Relaxed structures: amorphous SiO2/HfO2 with an oxide layer of 75% Sc and 25% Cs

Each slab has the added oxide between SiO2 below and HfO2 above. Learned potentials melted, quenched and relaxed it. DFT then relaxed only its middle, for up to 12 steps.

A slab (Cs2Hf24O106Sc6Si24), relaxed in r2SCAN:
162
Lattice="10.5 0 0 0 10.5 0 0 0 29" pbc="T T F"
O 10.209 9.089 5.241
O 7.659 10.104 5.231
O 9.969 1.146 5.328
O 5.818 1.536 5.346
O 5.078 9.391 5.306
O 4.571 6.675 5.422
O 2.568 8.235 5.441
O 1.618 2.688 5.591
Si 6.171 0 5.807
O 4.926 4.071 5.793
O 2.42 5.132 5.832
Si 9.177 10.267 5.761
Si 4.148 8.184 5.895
O 7.561 3.459 5.98
Si 1.2 8.951 5.955
O 1.77 10.483 5.967
Si 0.911 1.338 6.097
Si 6.017 2.934 6.185
Si 4.015 5.354 6.21
Si 1.333 4.062 6.426
O 10.188 4.301 6.433
Si 8.727 3.839 7.07
O 0.701 8.116 7.259
O 6.209 0.022 7.437
O 9.097 10.41 7.401
O 4.386 8.223 7.518
O 0.667 1.459 7.697
O 5.759 2.565 7.756
O 4.184 5.686 7.819
O 1.819 3.884 7.947
O 8.077 5.046 7.931
O 8.884 2.545 8.043
Si 9.695 1.157 8.287
Si 5.887 1.155 8.547
Si 4.749 7.035 8.578
O 6.361 6.863 8.788
Si 0.97 7.788 8.794
O 1.541 6.294 8.964
Si 7.61 5.899 9.244
O 4.494 0.771 9.261
Si 1.723 4.716 9.328
O 2.099 8.778 9.341
O 10.107 8.213 9.628
O 9.928 0.482 9.719
O 7.065 1.184 9.69
O 0.371 4.41 10.133
O 4.12 7.365 10.056
O 2.991 4.273 10.258
Si 9.765 9.574 10.505
Si 2.938 8.343 10.653
Si 4.282 0.507 10.85
O 8.177 9.556 10.928
Si 7.215 0.377 11.127
O 3.364 9.765 11.232
O 3.611 1.851 11.407
O 9.589 2.529 11.386
O 5.684 10.454 11.437
Si 3.067 3.356 11.622
Si 0.09 3.753 11.598
O 2.019 7.709 11.85
O 0.252 9.646 11.772
O 1.563 3.369 12.223
O 7.625 1.152 12.465
O 9.706 4.651 12.611
O 4.067 4.009 12.693
Sc 8.299 3.094 12.85
Si 1.103 8.751 12.848
O 6.612 4.135 13.089
Cs 7.343 7.009 13.319
Si 5.264 3.577 13.763
O 0.013 8.038 13.801
O 2.14 9.549 13.779
O 5.368 1.976 14.107
Sc 6.917 0.582 14.435
Cs 2.399 5.749 14.395
O 5.582 9.608 14.356
O 8.604 2.454 14.681
Sc 3.712 9.771 15.016
O 4.815 4.113 15.226
O 8.585 10.375 15.512
Sc 9.851 8.806 15.645
O 0.077 4.094 15.717
Si 9.188 3.286 15.924
O 8.56 7.424 16.136
O 3.394 8.267 16.24
O 3.422 0.822 16.291
O 6.453 1.026 16.341
Sc 4.958 2.363 16.274
O 8.195 4.539 16.302
Sc 9.997 5.906 16.437
O 0.799 7.578 16.404
O 9.103 2.357 17.307
Hf 8.108 0.491 17.387
O 9.383 9.321 17.71
Hf 2.355 7.66 17.824
O 3.752 2.792 17.948
O 6.295 2.939 17.924
O 1.057 5.75 17.982
O 3.575 5.957 18.003
Hf 2.503 0.973 18.087
O 1.244 2.594 18.121
O 6.472 6.156 18.102
O 6.754 9.517 18.065
O 1.58 9.658 18.074
O 9.009 6.048 18.189
Hf 7.889 7.794 18.242
Hf 7.603 4.431 18.3
Hf 2.508 4.309 18.556
O 4.053 8.132 19.168
O 4.042 0.673 19.3
O 9.223 0.734 19.315
Hf 10.297 2.415 19.528
Hf 5.019 6.229 19.496
Hf 0.013 9.554 19.48
Hf 5.178 2.608 19.568
O 9.175 4.085 19.584
Hf 10.385 6.055 19.648
Hf 5.4 9.64 19.585
O 9.217 7.901 19.794
O 3.959 4.365 19.934
O 1.252 7.712 19.866
O 1.218 0.825 20.031
O 6.463 4.352 20.047
O 6.479 7.827 20.038
O 6.417 0.935 20.065
O 1.201 4.357 20.105
O 0.056 2.585 21.679
O 5.307 2.587 21.683
O 0.061 6.088 21.682
O 5.31 6.086 21.682
O 0.059 9.59 21.682
O 5.31 9.589 21.684
O 2.585 2.587 21.881
O 7.835 2.586 21.879
O 2.588 6.085 21.88
O 7.838 6.087 21.877
O 2.588 9.587 21.88
O 7.836 9.587 21.886
Hf 1.474 0.836 22.165
Hf 6.724 0.837 22.169
Hf 1.474 4.337 22.166
Hf 6.723 4.336 22.166
Hf 1.476 7.836 22.166
Hf 6.725 7.836 22.168
Hf 4.059 2.586 23.27
Hf 9.311 2.585 23.267
Hf 4.062 6.085 23.269
Hf 9.31 6.085 23.267
Hf 4.061 9.587 23.269
Hf 9.314 9.585 23.27
O 0.109 0.837 23.639
O 5.358 0.838 23.641
O 0.106 4.336 23.637
O 5.357 4.335 23.639
O 0.108 7.838 23.638
O 5.358 7.835 23.64
O 2.916 0.837 23.692
O 8.168 0.838 23.694
O 2.915 4.337 23.695
O 8.166 4.337 23.69
O 2.918 7.837 23.691
O 8.167 7.834 23.694

A slab (Cs2Hf24O106Sc6Si24), relaxed in r2SCAN:
162
Lattice="10.5 0 0 0 10.5 0 0 0 29" pbc="T T F"
O 7.376 3.233 5.01
O 6.539 0.26 5.418
Si 7.037 1.801 5.795
O 9.09 5.178 5.91
O 6.461 5.6 5.964
Si 7.638 4.477 6.051
O 8.537 1.467 6.323
O 4.227 7.091 6.424
O 10.352 9.984 6.38
O 5.668 2.308 6.535
O 6.605 8.215 6.483
O 0.634 2.072 6.603
O 10.481 7.232 6.638
Si 6.073 9.755 6.635
Si 5.798 6.813 6.793
O 4.453 9.65 6.772
Si 9.944 0.983 6.909
O 2.06 8.692 6.905
O 3.15 3.108 7
O 0.946 4.693 7.012
Si 10.15 5.696 7.035
Si 3.575 8.362 7.242
Si 0.469 8.68 7.155
Si 1.544 3.213 7.341
O 7.687 3.846 7.549
Si 4.573 2.698 7.661
O 6.627 10.364 8.05
O 5.784 6.479 8.4
O 9.738 0.863 8.51
O 9.519 5.755 8.529
O 4.537 1.378 8.617
O 5.279 3.87 8.575
O 0.088 8.867 8.737
O 3.736 7.984 8.831
O 1.504 2.949 8.929
Si 6.876 3.673 8.933
Si 5.978 0.838 9.182
O 6.972 2.127 9.409
Si 4.702 6.892 9.543
Si 10.498 10.32 9.494
O 1.543 0.363 9.669
O 7.516 4.68 9.991
Si 8.786 5.707 9.989
Si 1.839 1.899 10.098
O 3.736 5.744 10.182
O 8.168 7.111 10.536
O 5.776 0.095 10.564
O 5.561 7.406 10.793
O 3.265 2.057 10.889
O 9.707 10.375 10.897
O 9.773 5.146 11.126
O 0.711 2.302 11.17
Si 6.953 7.252 11.629
O 1.735 4.908 11.706
Si 3.267 5.407 11.689
O 4.135 4.146 12.29
Si 3.691 2.584 12.364
Si 0.261 5.009 12.372
Sc 5.54 10.105 12.391
Si 9.803 10.275 12.51
O 6.888 8.586 12.559
O 3.321 6.648 12.693
Si 0.834 2.268 12.761
O 6.977 6.125 12.8
O 10.276 8.816 12.856
O 3.859 9.253 12.882
O 8.39 0.25 13.225
O 0.305 0.851 13.24
O 4.808 1.718 13.172
O 0.008 3.584 13.203
O 2.358 2.456 13.312
O 0.114 6.056 13.557
Si 3.588 7.904 13.69
Sc 6.677 7.293 14.403
Sc 0.145 7.795 14.427
O 6.173 10.276 14.479
Si 7.781 10.136 14.597
Cs 8.146 3.975 14.74
O 4.756 7.471 14.708
O 2.235 8.05 14.653
O 8.322 8.589 14.872
Hf 4.917 1.346 15.237
Cs 2.467 4.802 15.408
O 0.348 9.724 15.758
O 8.206 0.249 16.034
O 3.671 10.493 16.026
O 7.123 6.399 16.139
O 6.494 2.131 16.192
Hf 2.167 9.299 16.312
O 3.896 2.542 16.373
O 10.451 7.298 16.503
Sc 9.245 8.992 16.701
Hf 7.375 1.32 17.71
O 2.647 8.104 17.844
Sc 3.45 1.499 17.962
O 9.12 2.508 17.988
Hf 7.131 6.35 18.036
O 1.788 0.043 18.069
O 1.686 2.667 18.06
O 8.911 5.236 18.118
O 5.562 0.402 18.184
O 5.321 5.241 18.18
O 9.164 10.453 18.241
O 2.039 5.524 18.297
Sc 0.12 6.442 18.311
O 8.434 7.908 18.42
Hf 0.205 1.421 18.613
O 5.66 7.802 18.562
Hf 3.832 6.65 18.725
O 6.998 2.748 19.279
O 3.802 2.851 19.468
O 0.344 8.061 19.532
Hf 8.908 3.91 19.613
Hf 1.925 3.978 19.638
Hf 5.361 9.493 19.645
Hf 5.449 3.942 19.731
Hf 2.048 9.205 19.683
Hf 9.112 9.203 19.792
O 3.64 0.07 20.099
O 0.151 2.746 20.076
O 0.144 5.226 20.115
O 7.205 5.247 20.141
O 3.661 8.02 20.148
O 0.265 0.021 20.215
O 3.701 5.274 20.24
O 7.24 10.129 20.166
O 1.952 4.071 21.83
O 5.446 4.071 21.828
O 8.949 4.076 21.824
O 1.947 9.322 21.826
O 5.455 9.323 21.825
O 8.945 9.324 21.827
O 1.948 1.347 22.026
O 5.452 1.347 22.02
O 8.949 1.352 22.011
O 1.952 6.596 22.022
O 5.449 6.599 22.018
O 8.948 6.599 22.019
Hf 0.196 0.234 22.31
Hf 3.699 0.234 22.309
Hf 7.201 0.231 22.309
Hf 0.199 5.485 22.309
Hf 3.7 5.482 22.314
Hf 7.198 5.483 22.309
Hf 1.949 2.82 23.414
Hf 5.451 2.816 23.411
Hf 8.949 2.818 23.406
Hf 1.949 8.068 23.41
Hf 5.45 8.068 23.409
Hf 8.948 8.069 23.411
O 0.194 1.67 23.837
O 3.701 1.669 23.837
O 7.204 1.667 23.834
O 0.197 4.112 23.781
O 3.699 4.11 23.788
O 7.197 4.109 23.78
O 0.199 6.92 23.835
O 3.701 6.92 23.837
O 7.198 6.918 23.836
O 0.194 9.361 23.782
O 3.699 9.361 23.778
O 7.198 9.36 23.785

A slab (Cs2Hf24O106Sc6Si24), relaxed in r2SCAN:
162
Lattice="10.5 0 0 0 10.5 0 0 0 29" pbc="T T F"
O 6.931 1.698 5.034
O 6.355 4.455 5.263
O 7.755 9.486 5.258
O 8.863 3.273 5.383
O 6.727 7.056 5.533
O 9.401 7.14 5.62
Si 7.271 3.165 5.678
Si 6.895 0.259 5.835
O 5.298 10.439 5.837
O 0.881 2.665 5.87
O 4.234 6.1 5.948
Si 8.002 7.991 5.919
Si 5.842 5.8 6.078
O 1.516 6.285 6.086
O 3.029 1.208 6.455
Si 10.006 3.238 6.52
O 3.01 3.944 6.478
Si 10.464 6.344 6.627
Si 2.876 5.554 6.671
Si 2.219 2.569 6.789
Si 4.367 0.51 7.041
O 10.113 4.796 6.966
O 7.133 3.147 7.29
O 7.339 0.576 7.394
O 8.03 8.326 7.504
O 6.109 5.636 7.665
O 9.803 2.257 7.838
O 5.075 1.674 7.943
O 4.183 9.731 8.003
O 10.271 7.116 8.05
Si 6.678 1.872 8.161
O 2.779 5.827 8.271
O 1.797 2.549 8.369
Si 8.895 7.682 8.709
O 5.788 8.099 8.816
Si 6.193 6.57 8.972
Si 0.357 2.153 9.081
Si 5.049 9.413 9.329
O 7.796 6.642 9.416
O 7.089 2.383 9.637
O 6.267 10.46 9.738
O 0.264 0.65 9.774
Si 3.348 5.835 9.812
O 9.472 8.719 9.78
O 5.001 6.034 9.934
O 0.009 3.259 10.182
O 2.458 6.984 10.466
O 4.137 9.328 10.646
Si 9.98 9.999 10.64
O 3.195 4.468 10.72
Si 6.983 0.095 11.21
O 8.59 0.15 11.174
Si 6.924 2.906 11.16
O 5.647 3.834 11.436
O 10.111 5.65 11.361
O 8.27 3.692 11.543
Si 9.893 4.049 11.471
Sc 0.936 7.123 11.599
O 0.331 9.297 11.849
O 6.588 1.502 11.982
Si 4.135 4.083 12.012
O 6.339 9.362 12.022
Si 4.67 9.275 12.207
Cs 7.247 6.399 12.529
O 4.279 7.816 12.732
O 3.547 2.783 12.776
O 0.065 3.465 12.8
O 4.181 5.31 13.076
O 4.186 10.482 13.091
O 1.893 6.633 13.218
Sc 1.642 2.689 13.597
Si 3.459 6.688 13.571
Sc 5.053 1.577 13.982
Sc 0.295 9.775 13.97
O 5.95 3.305 14.329
O 8.849 9.786 14.316
O 1.374 0.887 14.441
O 6.499 8.4 14.438
Si 7.413 9.638 14.958
O 6.511 0.496 15.064
O 1.046 8.472 15.091
O 3.75 7.038 15.16
O 6.401 5.802 15.278
O 1.76 3.257 15.429
Si 6.136 4.23 15.623
O 4.071 1.286 15.805
Cs 10.278 5.393 15.978
Hf 5.653 7.501 15.988
Hf 2.203 1.554 16.302
Sc 2.564 8.551 16.298
O 7.418 3.774 16.519
O 4.8 4.214 16.579
O 4.509 9.124 16.613
O 7.369 9.172 16.558
Sc 5.565 0.277 16.904
O 1.55 10.27 17.173
O 6.226 7.222 17.997
O 2.681 2.444 18.123
O 2.004 7.76 18.064
O 5.764 2.091 18.187
O 9.345 2.349 18.21
O 9.558 7.628 18.265
Hf 7.676 3.411 18.435
Hf 4.344 3.717 18.401
Hf 7.741 8.676 18.505
Hf 0.512 9.153 18.602
O 6.42 10.134 18.84
O 9.162 10.082 18.914
O 3.812 5.543 19.039
O 8.6 5.021 19.055
O 6.052 4.505 19.312
O 3.925 0.167 19.721
O 0.899 5.456 19.689
O 0.909 0.135 19.848
Hf 5.727 6.436 19.795
Hf 2.399 6.743 19.79
Hf 9.628 1.374 19.853
Hf 2.426 1.453 19.909
Hf 9.687 6.348 19.882
Hf 5.651 1.072 19.963
O 7.661 2.192 20.281
O 7.582 7.59 20.273
O 0.688 2.564 20.425
O 4.177 2.667 20.357
O 4.212 7.655 20.4
O 0.693 7.982 20.354
O 2.427 1.346 22.011
O 5.929 1.346 22.01
O 9.425 1.34 22.008
O 2.421 6.595 22.009
O 5.927 6.597 22.006
O 9.43 6.59 22.006
O 2.427 3.871 22.199
O 5.926 3.872 22.197
O 9.427 3.866 22.203
O 2.427 9.121 22.2
O 5.926 9.123 22.198
O 9.428 9.117 22.199
Hf 0.677 2.752 22.491
Hf 4.176 2.755 22.492
Hf 7.675 2.753 22.493
Hf 0.676 8.001 22.492
Hf 4.175 8.007 22.489
Hf 7.676 8.004 22.487
Hf 2.427 0.088 23.592
Hf 5.928 0.089 23.591
Hf 9.427 0.086 23.591
Hf 2.426 5.339 23.59
Hf 5.927 5.34 23.588
Hf 9.427 5.338 23.591
O 0.674 1.378 23.963
O 4.177 1.38 23.962
O 7.677 1.38 23.967
O 0.678 4.187 24.017
O 4.177 4.19 24.017
O 7.674 4.19 24.017
O 0.674 6.628 23.967
O 4.175 6.63 23.959
O 7.676 6.631 23.959
O 0.677 9.437 24.019
O 4.178 9.438 24.018
O 7.676 9.438 24.014

A slab (Cs2Hf24O106Sc6Si24), relaxed in r2SCAN:
162
Lattice="10.5 0 0 0 10.5 0 0 0 30" pbc="T T F"
O 0.493 5.216 5.468
O 2.573 7.153 5.656
O 10.473 7.84 5.911
O 10.097 2.412 6.071
Si 1.056 6.641 6.093
O 5.292 7.533 6.175
O 3.752 9.564 6.208
O 7.954 8.522 6.321
Si 0.107 3.94 6.46
O 7.368 5.939 6.535
Si 3.743 7.962 6.508
O 5.491 1.182 6.674
Si 6.806 7.455 6.791
O 10.063 10.273 6.798
O 2.925 1.389 6.947
Si 9.496 8.738 6.863
Si 4.159 0.345 7.1
O 8.011 1.134 7.208
Si 9.605 1.288 7.18
O 1.523 3.655 7.164
O 6.892 3.44 7.328
O 9.396 4.462 7.397
Si 6.64 1.864 7.605
Si 7.82 4.749 7.561
O 1.114 6.364 7.685
Si 2.595 2.684 7.837
O 3.295 7.754 8.072
O 3.906 3.559 8.156
O 6.683 7.696 8.403
O 9.544 8.254 8.424
O 5.128 5.672 8.624
O 4.412 10.347 8.636
O 10.08 1.79 8.674
Si 2.109 6.927 8.817
O 7.615 5.301 9.079
O 6.284 1.548 9.171
O 2.072 2.208 9.273
Si 4.027 4.717 9.277
Si 6.416 6.373 9.287
O 2.709 5.615 9.561
O 0.71 10.243 9.614
Si 0.738 1.369 9.728
Si 10.47 8.783 9.722
Si 5.21 0.523 9.854
O 1.235 7.765 9.876
O 4.546 4.167 10.7
O 5.787 9.785 10.684
O 4.232 1.329 10.865
O 6.438 6.493 10.873
O 9.577 8.776 11.053
O 0.507 1.87 11.25
O 2.287 3.799 12.032
Sc 7.652 5.41 12.058
Si 3.866 4.151 12.165
Si 5.841 9.409 12.261
Si 4.109 1.371 12.483
Si 1.392 2.495 12.467
Si 8.835 8.494 12.478
O 7.422 9.284 12.484
O 5.054 8.047 12.61
O 8.787 6.877 12.693
O 2.516 1.351 12.9
O 4.014 5.575 12.904
O 5.053 0.168 13.04
O 4.578 2.889 12.957
O 8.421 3.747 12.957
Si 5.054 6.71 13.543
O 0.416 3.068 13.604
O 6.455 5.851 13.637
O 9.667 9.11 13.743
Si 9.399 3.433 14.207
Cs 1.412 6.519 14.283
O 4.594 7.123 14.993
O 7.456 8.306 14.968
O 9.346 4.854 15.1
Sc 7.845 6.376 15.13
Si 8.947 8.882 15.228
O 9.255 2.399 15.445
O 9.595 7.481 15.841
Cs 5.075 3.567 16.078
O 9.257 10.045 16.248
O 6.963 6.116 16.944
Sc 5.285 7.409 16.869
Sc 9.566 3.98 17.018
Sc 9.304 1.187 17.269
O 3.805 5.969 17.272
O 6.065 9.161 17.317
O 0.632 5.561 17.393
O 7.941 2.748 17.63
Sc 9.653 6.883 17.731
O 0.286 2.674 17.809
Hf 2.35 5.864 18.456
O 8.896 5.026 18.707
O 8.098 0.483 18.886
O 2.773 3.863 18.856
O 2.867 7.881 18.909
O 0.213 0.442 19.038
O 2.769 0.548 19.018
O 8.122 7.633 18.973
O 0.224 7.875 19.034
O 5.561 0.715 19.075
O 5.831 4.082 19.088
O 5.562 7.417 19.073
Hf 6.721 9.366 19.105
Hf 1.636 2.215 19.299
Hf 6.873 2.253 19.262
Hf 6.897 5.883 19.296
Hf 1.643 9.373 19.518
O 3.147 5.823 20.427
Hf 4.251 4.069 20.533
Hf 4.216 0.621 20.591
Hf 9.389 0.571 20.568
O 8.383 2.491 20.558
Hf 9.513 4.346 20.63
Hf 4.186 7.597 20.575
Hf 9.412 7.685 20.648
O 3.114 2.346 20.824
O 8.307 9.388 20.821
O 0.388 2.527 20.885
O 8.193 5.889 20.924
O 5.564 9.338 20.906
O 5.624 2.372 21.045
O 0.289 5.848 20.987
O 5.584 5.838 21.032
O 3.04 9.371 20.965
O 0.331 9.386 21.095
O 4.447 0.635 22.692
O 9.698 0.632 22.688
O 4.447 4.139 22.695
O 9.699 4.134 22.684
O 4.447 7.635 22.695
O 9.696 7.633 22.685
O 1.727 0.632 22.892
O 6.977 0.631 22.878
O 1.728 4.131 22.889
O 6.978 4.132 22.88
O 1.728 7.634 22.89
O 6.974 7.63 22.886
Hf 0.615 2.381 23.174
Hf 5.862 2.381 23.17
Hf 0.615 5.882 23.17
Hf 5.86 5.879 23.177
Hf 0.614 9.381 23.173
Hf 5.862 9.382 23.172
Hf 3.201 0.632 24.28
Hf 8.448 0.629 24.27
Hf 3.2 4.131 24.281
Hf 8.45 4.129 24.269
Hf 3.2 7.632 24.282
Hf 8.451 7.628 24.271
O 4.497 2.385 24.646
O 9.745 2.384 24.644
O 9.746 5.879 24.641
O 9.746 9.378 24.645
O 2.055 2.382 24.706
O 7.304 2.379 24.693
O 2.054 5.882 24.701
O 4.497 5.882 24.656
O 7.305 5.878 24.699
O 2.056 9.382 24.705
O 4.499 9.384 24.651
O 7.306 9.383 24.694

A slab (Cs2Hf24O106Sc6Si24), relaxed in r2SCAN:
162
Lattice="10.5 0 0 0 10.5 0 0 0 29" pbc="T T F"
O 1.396 0.926 5.189
O 4.021 1.155 5.231
O 2.792 8.955 5.236
O 6.609 2.054 5.385
O 0.823 3.657 5.495
Si 2.76 0.124 5.65
O 9.337 1.757 5.637
O 4.261 6.503 5.686
O 4.731 3.863 5.76
Si 0.438 2.083 5.879
Si 5.057 2.26 5.917
O 1.676 6.366 6.084
Si 2.963 7.455 6.067
O 9.622 5.495 6.296
Si 7.914 2.068 6.39
Si 0.707 5.04 6.433
Si 5.08 5.308 6.484
O 6.716 5.609 6.497
O 8.079 3.522 7.094
Si 8.201 5.135 7.066
O 2.84 0.066 7.269
O 0.707 1.94 7.461
O 5.08 1.998 7.53
O 3.342 8.028 7.544
O 7.493 1.018 7.58
O 5.368 9.921 7.844
O 1.086 4.467 7.945
O 4.499 5.243 8.014
Si 3.788 9.513 8.037
Si 6.01 0.874 8.259
O 8.447 5.785 8.523
Si 0.792 3.009 8.664
O 9.159 8.283 9.167
Si 4.663 5.455 9.56
O 3.315 9.597 9.59
O 5.345 6.887 9.68
O 1.943 2.616 9.793
Si 8.893 6.768 9.751
O 0.627 10.082 9.79
O 6.094 1.052 9.864
O 10.161 3.184 9.866
O 8.502 0.145 10.243
Si 9.646 9.51 10.157
O 5.649 4.289 10.314
O 3.233 5.358 10.265
O 6.427 9.023 10.48
Si 2.026 9.636 10.578
O 10.198 6.421 10.684
O 7.671 6.748 10.836
Si 6.973 10.498 10.773
Si 6.235 7.493 10.877
Si 0.85 2.946 11.013
O 1.688 8.139 11.15
O 9.736 8.822 11.633
Si 5.365 3.549 11.69
O 2.389 0.158 11.766
O 1.379 4.301 11.788
Si 2.828 5.003 11.787
Si 0.28 7.551 11.763
O 0.505 1.849 12.117
O 6.752 0.222 12.319
O 3.963 3.892 12.288
O 5.513 7.128 12.255
O 6.329 2.701 12.554
O 2.997 6.254 12.744
Si 1.685 1.008 12.988
O 0.328 7.161 13.308
Si 4.274 7.14 13.376
Si 6.495 1.26 13.535
O 2.56 2.114 13.709
O 3.841 8.626 13.689
O 0.995 10.466 14.025
O 5.157 0.936 14.333
O 7.784 1.365 14.418
O 4.842 6.245 14.561
Cs 7.753 6.961 14.625
Cs 0.374 4.26 14.683
Sc 0.876 8.572 14.714
Sc 3.91 2.265 15.35
Sc 4.242 9.611 15.446
O 2.954 0.674 15.937
O 6.084 8.973 15.95
O 9.898 9.313 15.892
O 5.609 3.622 15.99
O 2.399 8.551 15.952
Sc 8.39 0.495 16.082
O 2.889 3.867 16.105
Sc 1.009 0.534 16.228
O 9.872 1.795 16.184
Sc 4.398 5.193 16.185
O 4.401 7.058 17.549
O 7.741 1.814 17.613
O 4.377 1.984 17.709
O 0.813 7.213 17.74
O 7.95 7.229 17.656
O 1.126 1.89 17.83
O 0.768 4.373 17.808
O 7.999 4.356 17.755
O 4.319 9.635 17.793
O 7.975 9.774 17.786
Hf 6.174 8.439 17.899
O 0.939 9.793 17.892
Hf 9.645 3.035 17.995
Hf 6.158 3.165 18.003
Hf 2.605 8.354 18.03
O 4.424 4.488 18.098
Hf 9.645 8.402 18.11
Hf 2.658 3.213 18.178
Hf 4.397 0.557 19.295
Hf 0.824 5.768 19.302
Hf 7.915 5.761 19.272
Hf 0.989 0.582 19.44
Hf 7.828 0.554 19.368
O 9.626 1.649 19.436
Hf 4.443 5.94 19.426
O 6.176 6.958 19.448
O 6.121 1.7 19.536
O 2.64 6.922 19.487
O 9.611 6.924 19.566
O 2.735 1.707 19.677
O 6.163 9.655 19.684
O 2.541 4.42 19.8
O 6.256 4.404 19.754
O 9.632 4.37 19.774
O 2.64 9.64 19.774
O 9.644 9.624 19.785
O 0.894 0.286 21.453
O 4.404 0.286 21.455
O 7.893 0.286 21.456
O 0.898 5.537 21.453
O 4.402 5.535 21.454
O 7.896 5.536 21.454
O 0.898 3.006 21.642
O 4.4 3.005 21.644
O 7.902 3.006 21.646
O 0.894 8.257 21.657
O 4.397 8.256 21.654
O 7.892 8.255 21.655
Hf 2.65 4.12 21.931
Hf 6.15 4.123 21.931
Hf 9.649 4.121 21.933
Hf 2.646 9.368 21.938
Hf 6.145 9.373 21.943
Hf 9.642 9.369 21.94
Hf 0.896 1.533 23.036
Hf 4.398 1.534 23.038
Hf 7.898 1.535 23.04
Hf 0.894 6.78 23.043
Hf 4.396 6.781 23.043
Hf 7.892 6.78 23.044
O 2.646 0.234 23.41
O 6.146 0.238 23.419
O 9.643 0.235 23.412
O 2.646 5.481 23.409
O 6.147 5.483 23.413
O 9.646 5.483 23.411
O 2.647 2.676 23.456
O 6.148 2.68 23.457
O 9.65 2.678 23.462
O 2.646 7.924 23.465
O 6.143 7.927 23.471
O 9.642 7.924 23.467

A slab (Cs2Hf24O106Sc6Si24), relaxed in r2SCAN:
162
Lattice="10.5 0 0 0 10.5 0 0 0 29" pbc="T T F"
O 7.506 3.908 5.066
O 10.264 2.8 5.343
O 5.923 6.235 5.255
Si 6.281 4.722 5.827
Si 8.931 3.667 5.852
O 4.933 3.802 5.899
O 3.517 6.931 5.885
O 5.306 8.948 5.897
O 1.143 0.468 5.973
O 2.437 2.69 5.98
Si 5.055 7.336 6.121
O 4.754 1.205 6.191
O 9.44 5.187 6.162
Si 0.943 2.064 6.258
O 1.452 8.335 6.379
Si 3.985 2.627 6.528
O 1.377 5.684 6.704
Si 2.263 7.018 6.888
Si 4.836 10.209 6.856
O 9.168 9.355 7.026
Si 1.723 9.815 6.958
O 8.547 2.899 7.235
O 6.855 5.044 7.316
O 3.308 9.922 7.283
Si 10.419 5.594 7.383
O 5.298 7.05 7.708
O 0.447 2.175 7.828
O 3.798 2.827 8.132
Si 9.086 8.295 8.113
O 10.167 6.987 8.16
O 5.816 10.239 8.162
Si 6.586 6.3 8.301
Si 9.658 3 8.413
O 7.691 7.498 8.366
O 1.031 9.946 8.38
O 2.628 7.058 8.468
O 10.247 4.505 8.565
Si 4.195 2.416 9.642
Si 5.244 9.974 9.686
O 6.378 5.784 9.807
O 9.489 8.995 9.752
Si 0.554 9.541 9.819
O 9.166 2.582 9.874
Si 2.924 7.713 9.906
O 4.12 8.778 9.872
O 4.421 0.863 9.985
O 5.518 3.275 9.983
O 1.508 8.359 10.437
O 3.053 2.922 10.692
O 6.455 9.635 10.655
O 0.62 0.331 10.782
Si 6.14 4.514 10.764
Cs 9.567 6.193 10.864
O 3.181 6.496 10.989
Si 8.529 2.738 11.38
O 7.54 4.054 11.368
Sc 8.151 9.931 11.516
O 7.789 1.39 11.736
O 5.24 5.07 11.993
Si 2.871 2.834 12.288
Si 3.827 5.78 12.28
Si 0.846 0.52 12.384
O 9.64 3.354 12.42
O 1.521 2.008 12.652
O 2.893 4.457 12.783
O 8.303 8.458 12.882
O 9.851 0.429 12.989
O 1.647 9.777 13.004
O 4.03 1.973 13.056
O 4.071 6.953 13.417
O 0.021 6.215 13.681
O 4.459 9.777 13.73
Sc 1.158 8.064 13.875
Hf 9.936 4.321 14.1
Si 4.425 0.853 14.182
Sc 8.756 7.307 14.361
Si 4.11 8.312 14.438
O 5.777 1.438 14.833
Sc 9.536 10.473 14.847
O 8.335 5.177 14.864
O 10.171 8.592 14.995
O 2.651 8.203 15.094
O 8.98 2.206 15.288
O 3.302 0.947 15.388
O 0.725 3.742 15.487
O 5.205 8.189 15.623
O 7.724 10.183 15.648
Cs 3.749 4.354 15.705
O 0.688 0.65 15.901
Hf 7.169 1.693 16.211
O 7.774 7.364 16.212
Si 2.196 0.583 16.465
Hf 6.663 8.896 16.729
Hf 10.394 2.49 16.764
Sc 7.709 5.397 16.762
O 6.512 3.487 16.953
O 2.03 1.875 17.519
O 9.137 3.945 17.463
O 2.546 9.867 17.464
O 6.116 0.466 17.57
O 8.942 1.181 17.616
O 5.918 5.778 17.955
O 9.024 6.167 18.412
O 2.3 4.315 18.581
O 6.445 8.443 18.709
O 9.331 9.147 18.827
Sc 5.875 3.919 18.888
O 3.699 7.623 19.235
O 4.38 2.489 19.264
O 0.089 2.574 19.281
Hf 2.32 2.551 19.346
O 1.177 7.694 19.255
Hf 2.484 9.332 19.303
Hf 9.373 0.575 19.39
O 7.255 2.582 19.447
Hf 9.195 4.212 19.373
Hf 5.88 0.964 19.459
Hf 5.624 6.915 19.498
Hf 2.378 6.035 19.562
Hf 9.723 7.463 19.603
O 4.073 10.391 20.021
O 0.861 10.476 19.991
O 7.565 0.045 20.134
O 7.431 5.153 20.071
O 0.41 5.319 20.086
O 4.23 5.264 20.079
O 2.341 1.325 21.672
O 5.842 1.329 21.672
O 9.342 1.324 21.674
O 2.34 6.572 21.656
O 5.838 6.576 21.656
O 9.344 6.573 21.66
O 2.341 4.043 21.857
O 5.843 4.048 21.859
O 9.345 4.043 21.855
O 2.34 9.298 21.864
O 5.842 9.301 21.867
O 9.341 9.297 21.863
Hf 0.593 5.16 22.138
Hf 4.091 5.159 22.138
Hf 7.595 5.159 22.136
Hf 0.591 10.412 22.155
Hf 4.091 10.412 22.154
Hf 7.593 10.413 22.157
Hf 2.34 7.819 23.245
Hf 5.841 7.819 23.245
Hf 9.341 7.821 23.247
Hf 2.342 2.575 23.255
Hf 5.843 2.577 23.254
Hf 9.344 2.577 23.254
O 0.595 1.278 23.631
O 4.093 1.277 23.63
O 7.593 1.28 23.631
O 0.594 6.523 23.615
O 4.09 6.522 23.613
O 7.59 6.525 23.609
O 0.592 3.722 23.673
O 4.091 3.72 23.671
O 7.595 3.722 23.669
O 0.589 8.965 23.677
O 4.089 8.963 23.675
O 7.592 8.965 23.678
